Relaxed structures: P63/mmc C(0001) on Fm-3m Cu(100)

6 cells of C(0001) on 5 of Cu(100), with [11-20] along [011]; the film is strained by +2.8% and −1.1% in the plane and +0.3% along its normal. The learned potential PET-MAD placed the film on the substrate, for up to three pairs of terminations. DFT then relaxed up to 6 Å on each side of the interface, with the rest of the substrate held and the rest of the film rigid, and the same atoms of each slab alone.

The interface (C48Cu35), relaxed in r2SCAN+rVV10:
83
Lattice="2.5239 0 0 0 12.6197 0 0 0 38.4" pbc="T T F"
Cu 0 2.523 7.302
Cu 0 5.047 7.302
Cu 0 7.571 7.302
Cu 0 10.095 7.302
Cu 0 12.618 7.302
Cu 1.261 1.261 9.02
Cu 1.261 3.784 9.02
Cu 1.261 6.308 9.02
Cu 1.261 8.832 9.02
Cu 1.261 11.356 9.02
Cu 0.001 0.001 10.798
Cu 0.001 2.525 10.798
Cu 0.001 5.049 10.798
Cu 0.001 7.573 10.798
Cu 0.001 10.097 10.798
Cu 1.262 1.262 12.552
Cu 1.262 3.786 12.552
Cu 1.262 6.31 12.552
Cu 1.262 8.834 12.552
Cu 1.262 11.358 12.552
Cu 0 0 14.318
Cu 0 2.524 14.318
Cu 0 5.047 14.317
Cu 0 7.573 14.317
Cu 0 10.095 14.317
Cu 1.262 1.264 16.09
Cu 1.262 3.784 16.092
Cu 1.262 6.31 16.086
Cu 1.262 8.834 16.093
Cu 1.262 11.355 16.087
Cu 0 -0.001 17.797
Cu 0.001 2.522 17.81
Cu 0 5.05 17.799
Cu 0 7.568 17.801
Cu 0 10.098 17.807
C 1.276 5.032 20.821
C 0.014 5.726 20.797
C 0.014 7.137 20.782
C 1.276 7.832 20.795
C 1.276 9.24 20.829
C 0.014 9.935 20.844
C 1.276 0.826 20.927
C 0.014 1.52 20.916
C 0.014 2.93 20.885
C 1.276 3.624 20.87
C 0.014 11.345 20.891
C 1.276 12.038 20.913
C 1.307 6.382 24.146
C 1.308 7.792 24.146
C 0.045 0.072 24.198
C 0.045 1.482 24.201
C 1.308 2.176 24.196
C 1.307 3.585 24.178
C 0.045 4.279 24.167
C 0.045 5.688 24.151
C 0.046 8.485 24.15
C 0.045 9.895 24.167
C 1.308 10.588 24.176
C 1.307 11.998 24.193
C 1.307 0.813 27.536
C 0.045 1.508 27.535
C 0.045 2.916 27.536
C 1.307 3.611 27.535
C 1.307 5.02 27.536
C 0.045 5.715 27.535
C 0.045 7.123 27.536
C 1.307 7.818 27.535
C 1.307 9.226 27.536
C 0.045 9.921 27.535
C 0.045 11.329 27.536
C 1.307 12.024 27.535
C 0.026 0.003 31.058
C 0.026 1.411 31.058
C 1.288 2.106 31.058
C 1.288 3.515 31.058
C 0.026 4.21 31.058
C 0.026 5.618 31.058
C 1.288 6.313 31.058
C 1.288 7.721 31.058
C 0.026 8.416 31.058
C 0.026 9.825 31.058
C 1.288 10.519 31.058
C 1.288 11.928 31.058

The strained slab of P63/mmc C(0001) alone (C48), relaxed in r2SCAN+rVV10:
48
Lattice="2.5239 0 0 0 12.6197 0 0 0 24" pbc="T T F"
C 1.284 0.848 6.737
C 0.022 1.543 6.738
C 0.022 2.951 6.737
C 1.284 3.646 6.738
C 1.284 5.055 6.737
C 0.022 5.75 6.738
C 0.022 7.158 6.737
C 1.284 7.853 6.738
C 1.284 9.261 6.737
C 0.022 9.956 6.738
C 0.022 11.364 6.737
C 1.284 12.059 6.738
C 0.047 0.073 10.257
C 0.047 1.481 10.257
C 1.309 2.176 10.257
C 1.309 3.585 10.257
C 0.047 4.28 10.257
C 0.047 5.688 10.257
C 1.309 6.383 10.257
C 1.309 7.791 10.257
C 0.047 8.486 10.257
C 0.047 9.895 10.257
C 1.309 10.589 10.257
C 1.309 11.998 10.257
C 1.333 0.868 13.74
C 0.071 1.563 13.74
C 0.071 2.972 13.74
C 1.333 3.666 13.74
C 1.333 5.075 13.74
C 0.071 5.77 13.74
C 0.071 7.178 13.74
C 1.333 7.873 13.74
C 1.333 9.281 13.74
C 0.071 9.976 13.74
C 0.071 11.385 13.74
C 1.333 12.079 13.74
C 0.052 0.058 17.262
C 0.052 1.467 17.263
C 1.314 2.161 17.262
C 1.314 3.57 17.263
C 0.052 4.265 17.262
C 0.052 5.673 17.263
C 1.314 6.368 17.262
C 1.314 7.776 17.263
C 0.052 8.471 17.262
C 0.052 9.88 17.263
C 1.314 10.575 17.262
C 1.314 11.983 17.263
